Relaxed crystal structures

CsRb2PdF5 (P4/mbm), relaxed in r2SCAN+rVV10:
{"group": "P4/mbm", "cell": {"a": 7.457, "c": 6.349}, "sites": [["Cs", "2a", 0, 0, 0], ["Rb", "4h", 0.173, 0.673, 0.5], ["Pd", "2d", 0, 0.5, 0], ["F", "2b", 0, 0, 0.5], ["F", "8k", 0.3678, 0.8678, 0.2169]]}

CsPdF6 (R-3), relaxed in r2SCAN+rVV10:
{"group": "R-3", "cell": {"a": 7.585, "c": 7.759}, "sites": [["Cs", "3b", 0, 0, 0.5], ["Pd", "3a", 0, 0, 0], ["F", "18f", 0.0348, 0.2166, 0.1408]]}

Cs2PdF4 (C2/m), relaxed in r2SCAN+rVV10:
{"group": "C2/m", "cell": {"a": 10.408, "b": 6.186, "c": 4.748, "beta": 89.89}, "sites": [["Cs", "4i", 0.1561, 0.5, 0.2904], ["Pd", "2a", 0, 0, 0], ["F", "8j", 0.0933, 0.2271, 0.7923]]}

Cs2PdF6 (P-3m1), relaxed in r2SCAN+rVV10:
{"group": "P-3m1", "cell": {"a": 6.134, "c": 4.905}, "sites": [["Cs", "2d", "1/3", "2/3", 0.7049], ["Pd", "1a", 0, 0, 0], ["F", "6i", 0.1506, 0.8494, 0.2168]]}

CsPdF5 (P21), relaxed in r2SCAN+rVV10:
{"group": "P2_1", "cell": {"a": 6.424, "b": 4.904, "c": 7.798, "beta": 72.71}, "sites": [["Cs", "2a", 0.3009, 0.73, 0.3235], ["Pd", "2a", 0.8518, 0.0975, 0.1582], ["F", "2a", 0.1188, -0.0726, 0.9976], ["F", "2a", 0.6002, 0.2561, 0.3146], ["F", "2a", 0.8052, 0.7923, 0.3097], ["F", "2a", 0.0248, 0.2446, 0.2982], ["F", "2a", 0.6772, -0.0535, 0.0236]]}

CsPdF5 (P1), no spin, relaxed in r2SCAN+rVV10:
{"group": "P1", "cell": {"a": 6.43, "b": 4.902, "c": 7.795, "alpha": 93.81, "beta": 72.7, "gamma": 90.16}, "sites": [["Cs", "1a", 0.3009, 0.77, 0.3235], ["Cs", "1a", 0.6986, 0.2102, 0.6754], ["Pd", "1a", 0.8528, 0.1222, 0.1556], ["Pd", "1a", 0.1487, 0.5902, 0.8384], ["F", "1a", 0.1196, 0.9368, 0.9937], ["F", "1a", 0.882, 0.4371, 0.0005], ["F", "1a", 0.6021, 0.2953, 0.3143], ["F", "1a", 0.4005, 0.7328, 0.6816], ["F", "1a", 0.8066, 0.8298, 0.3052], ["F", "1a", 0.1944, 0.268, 0.6873], ["F", "1a", 0.0252, 0.2815, 0.2971], ["F", "1a", 0.9763, 0.7232, 0.6983], ["F", "1a", 0.6772, 0.9585, 0.0209], ["F", "1a", 0.3224, 0.4542, 0.9739]]}

CsPdF5 (P-1), no spin, relaxed in r2SCAN+rVV10:
{"group": "P-1", "cell": {"a": 4.92, "b": 6.475, "c": 7.635, "alpha": 103.95, "beta": 82.2, "gamma": 90.17}, "sites": [["Cs", "2i", 0.6145, 0.293, 0.6786], ["Pd", "2i", -0.0504, 0.8339, 0.8303], ["F", "2i", 0.2318, 0.9036, -0.0002], ["F", "2i", 0.6718, 0.7884, 0.6807], ["F", "2i", 0.1343, 0.5888, 0.6787], ["F", "2i", 0.1277, 0.0083, 0.6825], ["F", "2i", 0.7694, 0.6621, 0.9775]]}

CsPdF5 (Immm), no spin, relaxed in r2SCAN+rVV10:
{"group": "Immm", "cell": {"a": 9.085, "b": 5.317, "c": 10.54}, "sites": [["Cs", "4j", 0.5, 0, 0.2246], ["Pd", "4e", 0.1677, 0, 0], ["F", "4g", 0, 0.2463, 0], ["F", "8n", 0.3154, 0.2439, 0], ["F", "8m", 0.1655, 0, 0.1811]]}

CsPdF5 (P-1), relaxed in r2SCAN+rVV10:
{"group": "P-1", "cell": {"a": 4.918, "b": 6.477, "c": 7.636, "alpha": 76.02, "beta": 82.22, "gamma": 89.82}, "sites": [["Cs", "2i", 0.6146, 0.7071, 0.6787], ["Pd", "2i", -0.0503, 0.1662, 0.8303], ["F", "2i", 0.2321, 0.0961, 0.9998], ["F", "2i", 0.1344, 0.4113, 0.6787], ["F", "2i", 0.6716, 0.212, 0.6809], ["F", "2i", 0.7697, 0.338, -0.0224], ["F", "2i", 0.1274, 0.992, 0.6824]]}

Cs2PdF4 (I4/mmm), relaxed in r2SCAN+rVV10:
{"group": "I4/mmm", "cell": {"a": 6.461, "c": 7.966}, "sites": [["Cs", "4d", 0, 0.5, 0.25], ["Pd", "2a", 0, 0, 0], ["F", "8h", 0.2153, 0.2153, 0]]}

Cs2PdF4 (P42/mnm), relaxed in r2SCAN+rVV10:
{"group": "P4_2/mnm", "cell": {"a": 5.999, "c": 9.026}, "sites": [["Cs", "4d", 0, 0.5, 0.25], ["Pd", "2a", 0, 0, 0], ["F", "4e", 0, 0, 0.2176], ["F", "4f", 0.2313, 0.2313, 0]]}

Cs2PdF4 (C2/m), relaxed in r2SCAN:
{"group": "C2/m", "cell": {"a": 10.621, "b": 6.213, "c": 4.847, "beta": 87.42}, "sites": [["Cs", "4i", 0.1541, 0.5, 0.2826], ["Pd", "2a", 0, 0, 0], ["F", "8j", 0.0947, 0.2263, 0.7936]]}
